Relaxed crystal structures

MoN (Cmc21), relaxed in r2SCAN:
{"group": "Cmc2_1", "cell": {"a": 5.721, "b": 10.034, "c": 5.611}, "sites": [["Mo", "4a", 0, 0.9864, 0], ["Mo", "4a", 0, 0.487, 0.0005], ["Mo", "8b", 0.2371, 0.2635, -0.0022], ["N", "4a", 0, 0.3342, 0.7261], ["N", "4a", 0, 0.1662, 0.2407], ["N", "8b", 0.2497, 0.416, 0.2648]]}

MgMo2N3 (P63/mmc), relaxed in r2SCAN:
{"group": "P6_3/mmc", "cell": {"a": 2.895, "c": 16.439}, "sites": [["Mg", "2a", 0, 0, 0], ["Mo", "4e", 0, 0, 0.1646], ["N", "2c", "1/3", "2/3", 0.25], ["N", "4f", "1/3", "2/3", 0.0855]]}

MgMo2N3 (P63/mmc), relaxed in r2SCAN:
{"group": "P6_3/mmc", "cell": {"a": 2.914, "c": 16.025}, "sites": [["Mg", "2a", 0, 0, 0], ["Mo", "4f", "2/3", "1/3", 0.163], ["N", "2c", "1/3", "2/3", 0.25], ["N", "4f", "1/3", "2/3", 0.0837]]}

LiMo4N5 (R3m), relaxed in r2SCAN:
{"group": "R3m", "cell": {"a": 2.871, "c": 41.311}, "sites": [["Li", "3a", 0, 0, 0.498], ["Mo", "3a", 0, 0, 0.5639], ["Mo", "3a", 0, 0, 0.6323], ["Mo", "3a", 0, 0, 0.7003], ["Mo", "3a", 0, 0, 0.7687], ["N", "3a", 0, 0, -0.0003], ["N", "3a", 0, 0, 0.0677], ["N", "3a", 0, 0, 0.9317], ["N", "3a", 0, 0, 0.1316], ["N", "3a", 0, 0, 0.8676]]}

MgMo2N3 (P63/mmc), relaxed in PBEsol:
{"group": "P6_3/mmc", "cell": {"a": 2.901, "c": 15.967}, "sites": [["Mg", "2a", 0, 0, 0], ["Mo", "4f", "2/3", "1/3", 0.1632], ["N", "2c", "1/3", "2/3", 0.25], ["N", "4f", "1/3", "2/3", 0.0843]]}

LiMo3N4 (P63/mmc), relaxed in r2SCAN:
{"group": "P6_3/mmc", "cell": {"a": 2.874, "c": 21.732}, "sites": [["Li", "2a", 0, 0, 0], ["Mo", "2d", "2/3", "1/3", 0.25], ["Mo", "4f", "2/3", "1/3", 0.1203], ["N", "4f", "1/3", "2/3", 0.1868], ["N", "4f", "1/3", "2/3", 0.0645]]}

LiMo3N4 (R3m), relaxed in r2SCAN:
{"group": "R3m", "cell": {"a": 2.87, "c": 32.829}, "sites": [["Li", "3a", 0, 0, 0.498], ["Mo", "3a", 0, 0, 0.5808], ["Mo", "3a", 0, 0, 0.6667], ["Mo", "3a", 0, 0, 0.7526], ["N", "3a", 0, 0, 0.042], ["N", "3a", 0, 0, 0.9581], ["N", "3a", 0, 0, 0.1231], ["N", "3a", 0, 0, 0.8769]]}

NaMo3N4 (R3m), relaxed in PBEsol:
{"group": "R3m", "cell": {"a": 2.873, "c": 34.544}, "sites": [["Na", "3a", 0, 0, 0.499], ["Mo", "3a", 0, 0, 0.5861], ["Mo", "3a", 0, 0, 0.667], ["Mo", "3a", 0, 0, 0.7479], ["N", "3a", 0, 0, 0.0399], ["N", "3a", 0, 0, 0.9607], ["N", "3a", 0, 0, 0.1162], ["N", "3a", 0, 0, 0.8843]]}

Mo3N4H (P3m1), relaxed in PBEsol:
{"group": "P3m1", "cell": {"a": 2.864, "c": 10.575}, "sites": [["N", "1a", 0, 0, 0], ["Mo", "1b", "1/3", "2/3", 0.1112], ["N", "1a", 0, 0, 0.2477], ["Mo", "1b", "1/3", "2/3", 0.3763], ["N", "1a", 0, 0, 0.507], ["Mo", "1b", "1/3", "2/3", 0.6407], ["N", "1a", 0, 0, 0.7541], ["H", "1a", 0, 0, 0.8621]]}

LiMo3N4 (Pc), relaxed in r2SCAN:
{"group": "Pc", "cell": {"a": 5.678, "b": 5.795, "c": 4.916, "beta": 106.58}, "sites": [["Li", "2a", 0, 0.6043, 0.5], ["Mo", "2a", 0.9862, 0.1088, 0.4954], ["Mo", "2a", 0.4849, 0.1263, 0.3309], ["Mo", "2a", 0.4894, 0.6191, 0.3283], ["N", "2a", 0.7278, 0.1314, 0.0723], ["N", "2a", 0.7258, 0.6336, 0.0709], ["N", "2a", 0.2499, 0.1271, 0.9143], ["N", "2a", 0.2491, 0.6324, 0.9198]]}

LiMo3N4 (Pbcm), relaxed in r2SCAN:
{"group": "Pbcm", "cell": {"a": 5.764, "b": 4.888, "c": 11.019}, "sites": [["Li", "4c", 0.6073, 0.25, 0], ["Mo", "4c", 0.1104, 0.25, 0], ["Mo", "4d", 0.1247, 0.2482, 0.25], ["Mo", "4d", 0.6212, 0.2566, 0.25], ["N", "8e", 0.1302, 0.5873, 0.1302], ["N", "8e", 0.6339, 0.5898, 0.1317]]}
